Relaxed crystal structures

Mg3Al2Se6 (R3), relaxed in r2SCAN+rVV10:
{"group": "R3", "cell": {"a": 7.109, "c": 19.646}, "sites": [["Mg", "9b", 0.0048, 0.3133, 0], ["Al", "3a", 0, 0, 0.1686], ["Al", "3a", 0, 0, 0.5046], ["Se", "3a", 0, 0, 0.2907], ["Se", "3a", 0, 0, 0.6276], ["Se", "3a", 0, 0, 0.9449], ["Se", "9b", 0.0251, 0.3348, 0.1315]]}

Mg3Al2Se6 (R-3m), relaxed in r2SCAN+rVV10:
{"group": "R-3m", "cell": {"a": 3.87, "c": 57.554}, "sites": [["Mg", "3a", 0, 0, 0], ["Mg", "6c", 0, 0, 0.3883], ["Al", "6c", 0, 0, 0.1192], ["Se", "6c", 0, 0, 0.694], ["Se", "6c", 0, 0, 0.0795], ["Se", "6c", 0, 0, 0.8042]]}
